Relaxed surfaces of MnMoO4 (C2/m)

Miller indices refer to the conventional cell with roughly a = 10.5 Å, b = 9.5 Å, c = 7.2 Å, beta = 106.3°. A slab's termination, or an adsorbate's site, needn't be the most stable one. Unless it was free, the lattice is the bulk crystal's, which may come from another functional.

A (110) slab with OH added as an adsorbate (1 H, 16 Mn, 16 Mo and 65 O atoms, net moment 1 μB), relaxed in r2SCAN+U with the first 28 atoms held:
98
Lattice="8.9698 0 0 0.1161 11.104 0 0 0 26.8993" pbc="T T F"
O 0.302 4.261 6.254
O 4.839 9.819 6.261
O 6.197 1.379 6.427
O 6.327 4.161 6.382
O 1.77 6.933 6.425
O 1.901 9.713 6.383
O 3.275 1.259 6.484
O 7.826 6.802 6.495
O 0.43 1.191 6.608
O 3.106 4.339 6.618
O 4.978 6.749 6.598
O 7.647 9.884 6.598
Mn 7.934 2.689 6.669
Mn 3.506 8.24 6.671
Mn 4.598 2.864 6.774
Mn 0.172 8.417 6.773
Mo 1.89 0.312 7.036
Mo 1.613 5.192 6.977
Mo 6.431 5.863 7.037
Mo 6.161 10.741 6.976
O 8.111 2.656 8.731
O 1.323 5.256 8.705
O 3.683 8.198 8.733
O 5.885 10.799 8.707
O 2.044 0.133 8.769
O 4.548 3.222 8.814
O 6.572 5.684 8.771
O 0.106 8.787 8.811
Mo 8.32 2.41 10.447
Mo 4.143 3.117 10.51
Mo 3.894 7.972 10.451
Mo 8.671 8.678 10.508
Mn 2.271 0.042 10.842
O 3.998 1.342 10.827
O 0.806 1.53 10.808
O 2.608 3.892 10.794
Mn 1.177 5.441 10.798
Mn 6.807 5.594 10.844
O 8.523 6.904 10.815
O 5.334 7.068 10.802
O 7.133 9.441 10.812
Mn 5.726 10.999 10.826
O 6.961 1.467 11.037
O 2.513 7.054 11.045
O 8.414 4.071 11.234
O 4.013 9.636 11.232
O 5.408 4.064 11.38
O 0.951 9.641 11.385
O 1.031 5.695 12.997
O 2.421 0.146 13.144
O 5.448 0.197 13.163
O 6.976 5.696 13.174
O 3.868 2.758 13.344
O 8.456 8.283 13.366
Mn 8.583 4.179 13.517
O 5.635 8.247 13.48
O 1.042 2.663 13.556
O 6.856 2.85 13.623
Mn 5.239 4.337 13.595
O 3.829 5.894 13.554
O 2.45 8.426 13.555
Mn 4.154 9.724 13.558
Mn 0.814 9.895 13.598
O 8.172 0.308 13.939
Mo 2.508 1.805 13.932
Mo 2.293 6.655 13.863
Mo 7.062 7.368 13.937
Mo 6.648 1.134 14.116
O 2.697 1.561 15.648
O 8.812 4.114 15.581
O 1.894 6.535 15.559
O 4.535 9.555 15.597
O 5.059 4.57 15.666
O 7.199 7.18 15.668
O 0.968 9.957 15.675
O 6.123 1.211 15.803
Mo 8.93 3.897 17.31
Mo 4.56 9.447 17.342
Mo 0.465 10.095 17.349
Mo 4.785 4.597 17.399
O 7.894 10.92 17.429
Mn 1.813 6.91 17.598
Mn 2.916 1.538 17.715
O 1.425 3.042 17.739
Mn 7.445 7.083 17.735
Mn 6.272 1.296 17.784
O 7.545 2.892 17.803
O 3.317 5.484 17.799
O 3.099 8.584 17.828
O 4.538 0.077 17.909
O 4.602 2.863 17.917
O 5.958 8.543 17.896
O 0.061 5.585 17.987
O 0.228 8.371 17.95
O 6.139 5.47 18.122
O 1.536 0.006 18.173
O 6.393 1.181 19.57
H 7.004 1.857 19.889

A (110) slab with O added as an adsorbate (16 Mn, 16 Mo and 65 O atoms, net moment 2 μB), relaxed in r2SCAN+U with the first 28 atoms held:
97
Lattice="8.9698 0 0 0.1161 11.104 0 0 0 26.8993" pbc="T T F"
O 0.302 4.261 6.254
O 4.839 9.819 6.261
O 6.197 1.379 6.427
O 6.327 4.161 6.382
O 1.77 6.933 6.425
O 1.901 9.713 6.383
O 3.275 1.259 6.484
O 7.826 6.802 6.495
O 0.43 1.191 6.608
O 3.106 4.339 6.618
O 4.978 6.749 6.598
O 7.647 9.884 6.598
Mn 7.934 2.689 6.669
Mn 3.506 8.24 6.671
Mn 4.598 2.864 6.774
Mn 0.172 8.417 6.773
Mo 1.89 0.312 7.036
Mo 1.613 5.192 6.977
Mo 6.431 5.863 7.037
Mo 6.161 10.741 6.976
O 8.111 2.656 8.731
O 1.323 5.256 8.705
O 3.683 8.198 8.733
O 5.885 10.799 8.707
O 2.044 0.133 8.769
O 4.548 3.222 8.814
O 6.572 5.684 8.771
O 0.106 8.787 8.811
Mo 8.324 2.412 10.446
Mo 4.145 3.121 10.511
Mo 3.896 7.973 10.45
Mo 8.672 8.68 10.508
Mn 2.274 0.042 10.843
O 3.997 1.349 10.836
O 0.81 1.528 10.795
O 2.612 3.896 10.802
Mn 1.179 5.445 10.797
Mn 6.808 5.595 10.844
O 8.524 6.907 10.816
O 5.339 7.073 10.804
O 7.134 9.443 10.812
Mn 5.729 11.003 10.828
O 6.966 1.471 11.044
O 2.518 7.053 11.047
O 8.418 4.075 11.229
O 4.012 9.641 11.224
O 5.407 4.065 11.388
O 0.95 9.646 11.385
O 1.039 5.702 12.994
O 5.452 0.186 13.131
O 2.425 0.143 13.155
O 6.981 5.697 13.177
O 3.884 2.746 13.388
O 8.465 8.28 13.375
O 1.048 2.656 13.483
Mn 8.591 4.18 13.51
O 5.645 8.252 13.492
O 2.454 8.435 13.543
O 6.862 2.855 13.639
Mn 5.244 4.339 13.607
O 3.829 5.894 13.592
Mn 4.157 9.725 13.551
Mn 0.818 9.897 13.605
O 8.167 0.311 13.938
Mo 2.496 1.807 13.934
Mo 2.291 6.666 13.868
Mo 7.069 7.367 13.945
Mo 6.638 1.13 14.097
O 8.977 4.133 15.543
O 1.873 6.582 15.559
O 4.458 9.543 15.597
O 2.613 1.585 15.661
O 5.127 4.554 15.69
O 7.204 7.172 15.676
O 0.909 9.965 15.694
O 6.088 1.174 15.775
Mo 8.942 3.909 17.277
Mo 4.507 9.434 17.341
Mo 4.806 4.565 17.413
Mo 0.408 10.108 17.366
O 7.841 10.966 17.473
O 7.477 2.984 17.619
Mn 1.793 6.888 17.603
Mn 2.874 1.533 17.723
O 3.298 5.406 17.746
Mn 7.415 7.087 17.746
Mn 6.248 1.309 17.768
O 1.372 3.003 17.821
O 4.463 0.06 17.906
O 4.63 2.81 17.926
O 3.073 8.538 17.854
O 5.933 8.562 17.879
O 9.011 5.603 17.958
O 0.185 8.392 17.966
O 6.087 5.503 18.176
O 1.619 11.084 18.187
O 6.445 1.235 19.458

A (110) slab with O added as an adsorbate (16 Mn, 16 Mo and 65 O atoms, net moment 2 μB), relaxed in r2SCAN+U with the first 28 atoms held:
97
Lattice="8.9698 0 0 0.1161 11.104 0 0 0 26.8993" pbc="T T F"
O 0.302 4.261 6.254
O 4.839 9.819 6.261
O 6.197 1.379 6.427
O 6.327 4.161 6.382
O 1.77 6.933 6.425
O 1.901 9.713 6.383
O 3.275 1.259 6.484
O 7.826 6.802 6.495
O 0.43 1.191 6.608
O 3.106 4.339 6.618
O 4.978 6.749 6.598
O 7.647 9.884 6.598
Mn 7.934 2.689 6.669
Mn 3.506 8.24 6.671
Mn 4.598 2.864 6.774
Mn 0.172 8.417 6.773
Mo 1.89 0.312 7.036
Mo 1.613 5.192 6.977
Mo 6.431 5.863 7.037
Mo 6.161 10.741 6.976
O 8.111 2.656 8.731
O 1.323 5.256 8.705
O 3.683 8.198 8.733
O 5.885 10.799 8.707
O 2.044 0.133 8.769
O 4.548 3.222 8.814
O 6.572 5.684 8.771
O 0.106 8.787 8.811
Mo 8.32 2.409 10.446
Mo 4.142 3.117 10.51
Mo 3.894 7.971 10.451
Mo 8.669 8.677 10.508
Mn 2.269 0.04 10.843
O 3.994 1.344 10.833
O 0.804 1.524 10.8
O 2.608 3.891 10.798
Mn 1.176 5.441 10.799
Mn 6.806 5.592 10.846
O 8.522 6.904 10.814
O 5.335 7.069 10.806
O 7.131 9.44 10.81
Mn 5.725 10.999 10.826
O 6.959 1.47 11.039
O 2.515 7.051 11.042
O 8.414 4.071 11.232
O 4.01 9.635 11.232
O 5.403 4.062 11.386
O 0.948 9.642 11.386
O 1.031 5.699 12.998
O 5.454 0.187 13.142
O 2.422 0.141 13.155
O 6.977 5.694 13.176
O 3.879 2.744 13.379
O 8.448 8.285 13.365
O 1.045 2.659 13.501
Mn 8.587 4.178 13.522
O 5.629 8.243 13.506
O 2.448 8.428 13.548
O 6.861 2.853 13.635
Mn 5.24 4.335 13.601
O 3.827 5.889 13.571
Mn 4.152 9.724 13.557
Mn 0.809 9.893 13.599
O 8.171 0.313 13.939
Mo 2.496 1.804 13.935
Mo 2.291 6.658 13.866
Mo 7.062 7.363 13.944
Mo 6.642 1.13 14.105
O 8.93 4.105 15.568
O 1.886 6.557 15.56
O 4.487 9.563 15.608
O 2.629 1.575 15.66
O 5.101 4.566 15.674
O 7.213 7.166 15.673
O 0.917 9.943 15.68
O 6.097 1.186 15.785
Mo 8.948 3.89 17.302
Mo 4.795 4.573 17.401
Mo 4.537 9.432 17.351
Mo 0.421 10.092 17.354
O 7.851 10.937 17.449
Mn 1.802 6.892 17.603
Mn 2.894 1.525 17.721
O 7.51 2.936 17.704
Mn 7.432 7.067 17.744
Mn 6.257 1.301 17.775
O 1.403 3.009 17.812
O 3.301 5.429 17.764
O 4.506 0.057 17.944
O 4.616 2.823 17.899
O 3.097 8.542 17.85
O 5.953 8.543 17.88
O 9.025 5.585 17.973
O 0.202 8.373 17.961
O 6.106 5.481 18.154
O 1.634 11.083 18.164
O 6.392 1.226 19.48

A (110) slab with O2H added as an adsorbate (1 H, 16 Mn, 16 Mo and 66 O atoms, net moment 1 μB), relaxed in r2SCAN+U with the first 28 atoms held:
99
Lattice="8.9698 0 0 0.1161 11.104 0 0 0 26.8993" pbc="T T F"
O 0.302 4.261 6.254
O 4.839 9.819 6.261
O 6.197 1.379 6.427
O 6.327 4.161 6.382
O 1.77 6.933 6.425
O 1.901 9.713 6.383
O 3.275 1.259 6.484
O 7.826 6.802 6.495
O 0.43 1.191 6.608
O 3.106 4.339 6.618
O 4.978 6.749 6.598
O 7.647 9.884 6.598
Mn 7.934 2.689 6.669
Mn 3.506 8.24 6.671
Mn 4.598 2.864 6.774
Mn 0.172 8.417 6.773
Mo 1.89 0.312 7.036
Mo 1.613 5.192 6.977
Mo 6.431 5.863 7.037
Mo 6.161 10.741 6.976
O 8.111 2.656 8.731
O 1.323 5.256 8.705
O 3.683 8.198 8.733
O 5.885 10.799 8.707
O 2.044 0.133 8.769
O 4.548 3.222 8.814
O 6.572 5.684 8.771
O 0.106 8.787 8.811
Mo 8.321 2.412 10.447
Mo 4.143 3.118 10.51
Mo 3.896 7.972 10.451
Mo 8.673 8.677 10.508
Mn 2.27 0.042 10.842
O 3.996 1.344 10.827
O 0.806 1.53 10.809
O 2.608 3.893 10.797
Mn 1.179 5.443 10.8
Mn 6.81 5.596 10.843
O 8.527 6.903 10.814
O 5.34 7.074 10.807
O 7.136 9.442 10.813
Mn 5.726 10.998 10.826
O 6.96 1.472 11.04
O 2.52 7.05 11.051
O 8.419 4.074 11.233
O 4.011 9.634 11.233
O 5.406 4.068 11.378
O 0.956 9.638 11.382
O 1.033 5.699 13.007
O 2.422 0.145 13.143
O 5.449 0.185 13.129
O 6.978 5.699 13.172
O 3.883 2.752 13.354
O 8.451 8.287 13.358
Mn 8.586 4.179 13.523
O 5.632 8.244 13.516
O 1.057 2.671 13.559
O 6.862 2.862 13.607
Mn 5.247 4.338 13.591
O 3.831 5.89 13.564
O 2.447 8.428 13.568
Mn 4.157 9.726 13.559
Mn 0.813 9.895 13.599
O 8.19 0.317 13.867
Mo 2.516 1.802 13.933
Mo 2.296 6.654 13.873
Mo 7.068 7.366 13.945
Mo 6.661 1.132 14.064
O 2.701 1.546 15.649
O 8.825 4.114 15.588
O 1.901 6.533 15.571
O 4.485 9.572 15.611
O 5.105 4.579 15.673
O 7.231 7.167 15.674
O 0.879 9.975 15.688
O 6.164 1.175 15.751
Mo 8.99 3.924 17.318
Mo 4.82 4.581 17.402
Mo 4.539 9.436 17.354
Mo 0.422 10.104 17.376
O 7.847 10.923 17.523
Mn 1.83 6.905 17.61
Mn 2.916 1.521 17.711
O 1.487 3.061 17.742
Mn 7.451 7.086 17.74
Mn 6.255 1.307 17.781
O 3.345 5.453 17.791
O 4.656 2.826 17.892
O 7.615 2.964 17.883
O 5.952 8.536 17.882
O 3.093 8.553 17.855
O 4.496 0.048 17.958
O 0.109 5.613 17.997
O 0.219 8.38 17.972
O 6.156 5.464 18.147
O 1.52 0.003 18.171
O 6.524 1.2 19.657
H 7.083 2.943 19.914
O 6.339 2.418 20.271

A (110) slab with O2H added as an adsorbate (1 H, 16 Mn, 16 Mo and 66 O atoms, net moment 1 μB), relaxed in r2SCAN+U with the first 28 atoms held:
99
Lattice="8.9698 0 0 0.1161 11.104 0 0 0 26.8993" pbc="T T F"
O 0.302 4.261 6.254
O 4.839 9.819 6.261
O 6.197 1.379 6.427
O 6.327 4.161 6.382
O 1.77 6.933 6.425
O 1.901 9.713 6.383
O 3.275 1.259 6.484
O 7.826 6.802 6.495
O 0.43 1.191 6.608
O 3.106 4.339 6.618
O 4.978 6.749 6.598
O 7.647 9.884 6.598
Mn 7.934 2.689 6.669
Mn 3.506 8.24 6.671
Mn 4.598 2.864 6.774
Mn 0.172 8.417 6.773
Mo 1.89 0.312 7.036
Mo 1.613 5.192 6.977
Mo 6.431 5.863 7.037
Mo 6.161 10.741 6.976
O 8.111 2.656 8.731
O 1.323 5.256 8.705
O 3.683 8.198 8.733
O 5.885 10.799 8.707
O 2.044 0.133 8.769
O 4.548 3.222 8.814
O 6.572 5.684 8.771
O 0.106 8.787 8.811
Mo 8.322 2.419 10.45
Mo 4.142 3.12 10.509
Mo 3.895 7.971 10.452
Mo 8.682 8.676 10.51
Mn 2.273 0.051 10.839
O 3.998 1.342 10.806
O 0.807 1.542 10.828
O 2.604 3.894 10.788
Mn 1.181 5.443 10.803
Mn 6.814 5.6 10.84
O 8.533 6.899 10.809
O 5.346 7.084 10.807
O 7.149 9.448 10.813
Mn 5.726 10.995 10.816
O 6.959 1.481 11.046
O 2.525 7.046 11.063
O 8.426 4.074 11.242
O 4.008 9.63 11.235
O 5.412 4.078 11.361
O 0.981 9.629 11.368
O 1.038 5.693 13.028
O 2.424 0.164 13.137
O 5.442 0.181 13.077
O 6.985 5.708 13.171
O 3.87 2.775 13.275
O 8.462 8.296 13.32
O 3.847 5.899 13.534
O 5.64 8.254 13.522
O 6.867 2.879 13.572
Mn 8.588 4.18 13.558
Mn 5.258 4.339 13.572
O 2.452 8.428 13.6
Mn 4.166 9.736 13.561
Mn 0.833 9.896 13.583
O 8.235 0.317 13.674
O 1.076 2.691 13.735
Mo 2.561 1.806 13.948
Mo 2.314 6.647 13.878
Mo 7.085 7.379 13.928
Mo 6.711 1.119 13.953
O 6.309 1.088 15.65
O 2.905 1.513 15.633
O 1.952 6.492 15.583
O 4.512 9.615 15.616
O 8.613 4.135 15.663
O 5.021 4.555 15.655
O 7.279 7.195 15.655
O 0.841 10.065 15.68
Mo 9 3.956 17.356
Mo 4.848 4.612 17.397
Mo 4.582 9.462 17.356
Mo 0.484 10.135 17.396
O 1.554 3.123 17.582
Mn 1.892 6.928 17.616
Mn 6.306 1.324 17.741
Mn 2.98 1.55 17.697
Mn 7.512 7.126 17.711
O 7.926 10.941 17.663
O 4.696 2.881 17.948
O 3.422 5.526 17.87
O 3.134 8.583 17.855
O 5.998 8.552 17.871
O 4.539 0.057 17.997
O 6.265 5.455 18.037
O 0.186 5.635 18.024
O 0.288 8.394 17.955
O 7.741 2.944 18.126
O 1.603 0.037 18.162
H 7.436 2.789 19.682
O 6.32 1.378 20.04
O 7.031 2.381 20.517

A (110) slab with O2H added as an adsorbate (1 H, 16 Mn, 16 Mo and 66 O atoms, net moment 1 μB), relaxed in r2SCAN+U with the first 28 atoms held:
99
Lattice="8.9698 0 0 0.1161 11.104 0 0 0 26.8993" pbc="T T F"
O 0.302 4.261 6.254
O 4.839 9.819 6.261
O 6.197 1.379 6.427
O 6.327 4.161 6.382
O 1.77 6.933 6.425
O 1.901 9.713 6.383
O 3.275 1.259 6.484
O 7.826 6.802 6.495
O 0.43 1.191 6.608
O 3.106 4.339 6.618
O 4.978 6.749 6.598
O 7.647 9.884 6.598
Mn 7.934 2.689 6.669
Mn 3.506 8.24 6.671
Mn 4.598 2.864 6.774
Mn 0.172 8.417 6.773
Mo 1.89 0.312 7.036
Mo 1.613 5.192 6.977
Mo 6.431 5.863 7.037
Mo 6.161 10.741 6.976
O 8.111 2.656 8.731
O 1.323 5.256 8.705
O 3.683 8.198 8.733
O 5.885 10.799 8.707
O 2.044 0.133 8.769
O 4.548 3.222 8.814
O 6.572 5.684 8.771
O 0.106 8.787 8.811
Mo 8.319 2.414 10.447
Mo 4.136 3.122 10.509
Mo 3.89 7.973 10.452
Mo 8.665 8.682 10.507
Mn 2.263 0.042 10.847
O 3.987 1.351 10.84
O 0.802 1.528 10.799
O 2.602 3.896 10.797
Mn 1.17 5.444 10.798
Mn 6.801 5.596 10.847
O 8.517 6.91 10.823
O 5.331 7.072 10.811
O 7.125 9.441 10.809
Mn 5.72 11.002 10.823
O 6.958 1.475 11.041
O 2.511 7.053 11.045
O 8.408 4.079 11.227
O 3.999 9.639 11.23
O 5.39 4.069 11.393
O 0.938 9.646 11.394
O 1.021 5.701 12.993
O 5.45 0.182 13.107
O 2.411 0.149 13.17
O 6.966 5.7 13.182
O 3.879 2.738 13.411
O 8.441 8.283 13.399
O 1.044 2.679 13.473
Mn 8.575 4.186 13.523
O 5.619 8.252 13.503
O 2.434 8.434 13.545
O 6.855 2.864 13.609
Mn 5.228 4.343 13.607
O 3.809 5.893 13.605
Mn 4.141 9.732 13.551
Mn 0.798 9.901 13.614
O 8.166 0.321 13.928
Mo 2.476 1.815 13.945
Mo 2.269 6.667 13.87
Mo 7.043 7.367 13.956
Mo 6.631 1.139 14.067
O 8.91 4.077 15.576
O 1.834 6.575 15.558
O 4.456 9.579 15.603
O 6.068 1.197 15.737
O 2.565 1.605 15.675
O 5.121 4.568 15.692
O 7.168 7.164 15.688
O 0.911 9.962 15.699
Mo 8.937 3.918 17.318
Mo 4.49 9.456 17.347
Mo 4.778 4.591 17.412
Mo 0.395 10.116 17.368
O 7.826 10.96 17.428
Mn 1.769 6.917 17.595
Mn 6.226 1.309 17.741
Mn 2.858 1.551 17.731
O 3.272 5.439 17.737
O 7.504 2.992 17.784
Mn 7.389 7.102 17.755
O 3.048 8.564 17.845
O 4.442 0.077 17.932
O 4.604 2.843 17.926
O 1.383 3.042 17.875
O 5.908 8.576 17.891
O 8.999 5.62 17.971
O 0.16 8.4 17.976
O 1.477 0.008 18.191
O 6.065 5.515 18.19
O 6.319 1.179 19.611
O 7.642 1.19 20.028
H 7.812 2.136 20.16

A (110) slab with O2H added as an adsorbate (1 H, 16 Mn, 16 Mo and 66 O atoms, net moment 1 μB), relaxed in r2SCAN+U with the first 28 atoms held:
99
Lattice="8.9698 0 0 0.1161 11.104 0 0 0 26.8993" pbc="T T F"
O 0.302 4.261 6.254
O 4.839 9.819 6.261
O 6.197 1.379 6.427
O 6.327 4.161 6.382
O 1.77 6.933 6.425
O 1.901 9.713 6.383
O 3.275 1.259 6.484
O 7.826 6.802 6.495
O 0.43 1.191 6.608
O 3.106 4.339 6.618
O 4.978 6.749 6.598
O 7.647 9.884 6.598
Mn 7.934 2.689 6.669
Mn 3.506 8.24 6.671
Mn 4.598 2.864 6.774
Mn 0.172 8.417 6.773
Mo 1.89 0.312 7.036
Mo 1.613 5.192 6.977
Mo 6.431 5.863 7.037
Mo 6.161 10.741 6.976
O 8.111 2.656 8.731
O 1.323 5.256 8.705
O 3.683 8.198 8.733
O 5.885 10.799 8.707
O 2.044 0.133 8.769
O 4.548 3.222 8.814
O 6.572 5.684 8.771
O 0.106 8.787 8.811
Mo 8.321 2.412 10.447
Mo 4.142 3.118 10.51
Mo 3.894 7.972 10.451
Mo 8.671 8.678 10.508
Mn 2.269 0.042 10.843
O 3.995 1.344 10.829
O 0.806 1.53 10.805
O 2.608 3.893 10.797
Mn 1.177 5.442 10.799
Mn 6.807 5.594 10.845
O 8.524 6.904 10.816
O 5.337 7.072 10.806
O 7.133 9.441 10.811
Mn 5.725 10.999 10.825
O 6.961 1.47 11.039
O 2.516 7.051 11.047
O 8.415 4.074 11.231
O 4.008 9.635 11.232
O 5.404 4.066 11.382
O 0.951 9.641 11.385
O 1.033 5.697 13.003
O 5.454 0.184 13.129
O 2.421 0.144 13.153
O 6.976 5.698 13.177
O 3.881 2.746 13.362
O 8.451 8.285 13.367
O 1.052 2.672 13.53
Mn 8.584 4.181 13.524
O 5.631 8.246 13.5
O 6.862 2.859 13.606
Mn 5.242 4.335 13.6
O 3.83 5.89 13.573
O 2.447 8.425 13.561
Mn 4.154 9.726 13.558
Mn 0.812 9.895 13.601
O 8.184 0.315 13.906
Mo 2.505 1.807 13.934
Mo 2.293 6.654 13.872
Mo 7.062 7.367 13.944
Mo 6.653 1.134 14.074
O 8.842 4.091 15.587
O 1.889 6.539 15.568
O 4.492 9.563 15.607
O 2.663 1.573 15.656
O 5.082 4.547 15.681
O 7.208 7.173 15.675
O 0.916 9.955 15.687
O 6.127 1.196 15.754
Mo 8.96 3.909 17.322
Mo 4.8 4.574 17.411
Mo 4.53 9.438 17.351
Mo 0.426 10.097 17.363
O 7.845 10.918 17.46
Mn 1.812 6.899 17.607
Mn 2.904 1.531 17.716
Mn 7.434 7.087 17.741
Mn 6.272 1.277 17.768
O 1.444 3.046 17.791
O 3.319 5.446 17.791
O 3.082 8.557 17.846
O 4.487 0.059 17.939
O 4.634 2.831 17.932
O 7.576 2.942 17.854
O 5.941 8.545 17.893
O 0.076 5.604 17.989
O 0.208 8.378 17.969
O 6.131 5.476 18.139
O 1.507 0.003 18.174
O 6.353 1.176 19.642
O 7.668 1.161 20.079
H 7.908 2.103 20.056

A (110) slab (16 Mn, 16 Mo and 64 O atoms), relaxed in r2SCAN+U with the first 28 atoms held:
96
Lattice="8.9698 0 0 0.1161 11.104 0 0 0 26.8993" pbc="T T F"
O 0.302 4.261 6.254
O 4.839 9.819 6.261
O 6.197 1.379 6.427
O 6.327 4.161 6.382
O 1.77 6.933 6.425
O 1.901 9.713 6.383
O 3.275 1.259 6.484
O 7.826 6.802 6.495
O 0.43 1.191 6.608
O 3.106 4.339 6.618
O 4.978 6.749 6.598
O 7.647 9.884 6.598
Mn 7.934 2.689 6.669
Mn 3.506 8.24 6.671
Mn 4.598 2.864 6.774
Mn 0.172 8.417 6.773
Mo 1.89 0.312 7.036
Mo 1.613 5.192 6.977
Mo 6.431 5.863 7.037
Mo 6.161 10.741 6.976
O 8.111 2.656 8.731
O 1.323 5.256 8.705
O 3.683 8.198 8.733
O 5.885 10.799 8.707
O 2.044 0.133 8.769
O 4.548 3.222 8.814
O 6.572 5.684 8.771
O 0.106 8.787 8.811
Mo 8.323 2.422 10.449
Mo 4.142 3.124 10.51
Mo 3.897 7.972 10.453
Mo 8.682 8.678 10.51
Mn 2.271 0.05 10.842
O 3.991 1.348 10.817
O 0.806 1.539 10.814
O 2.608 3.899 10.798
Mn 1.181 5.445 10.805
Mn 6.814 5.602 10.844
O 8.534 6.901 10.812
O 5.351 7.092 10.818
O 7.149 9.451 10.812
Mn 5.725 10.998 10.805
O 6.955 1.492 11.054
O 2.53 7.041 11.062
O 8.43 4.079 11.235
O 4.004 9.631 11.234
O 5.408 4.078 11.371
O 0.983 9.628 11.368
O 5.46 0.161 13.038
O 1.033 5.712 13.037
O 2.44 0.155 13.165
O 6.982 5.707 13.167
O 3.904 2.752 13.327
O 8.451 8.301 13.328
O 8.263 0.335 13.579
O 1.088 2.692 13.607
O 6.875 2.882 13.59
Mn 8.597 4.184 13.558
Mn 5.259 4.34 13.594
O 3.836 5.888 13.581
O 5.635 8.247 13.605
O 2.451 8.436 13.59
Mn 4.171 9.736 13.559
Mn 0.835 9.893 13.591
Mo 6.733 1.107 13.896
Mo 2.548 1.813 13.948
Mo 2.306 6.659 13.894
Mo 7.093 7.366 13.949
O 6.355 0.996 15.599
O 8.82 4.124 15.633
O 1.926 6.551 15.597
O 4.401 9.672 15.634
O 2.788 1.579 15.663
O 5.107 4.553 15.691
O 7.331 7.134 15.664
O 0.682 10.103 15.69
Mo 8.997 3.936 17.364
Mo 4.845 4.61 17.424
Mo 4.573 9.488 17.365
Mo 0.42 10.16 17.422
Mn 6.296 1.381 17.635
Mn 1.869 6.933 17.633
Mn 2.962 1.558 17.724
Mn 7.506 7.111 17.725
O 1.494 3.057 17.769
O 3.364 5.468 17.816
O 6.036 8.604 17.778
O 7.905 11.011 17.813
O 7.621 2.983 17.928
O 3.192 8.542 17.928
O 4.567 0.085 18.023
O 4.696 2.866 17.97
O 0.139 5.635 18.025
O 0.272 8.416 17.97
O 6.174 5.529 18.13
O 1.745 11.086 18.13
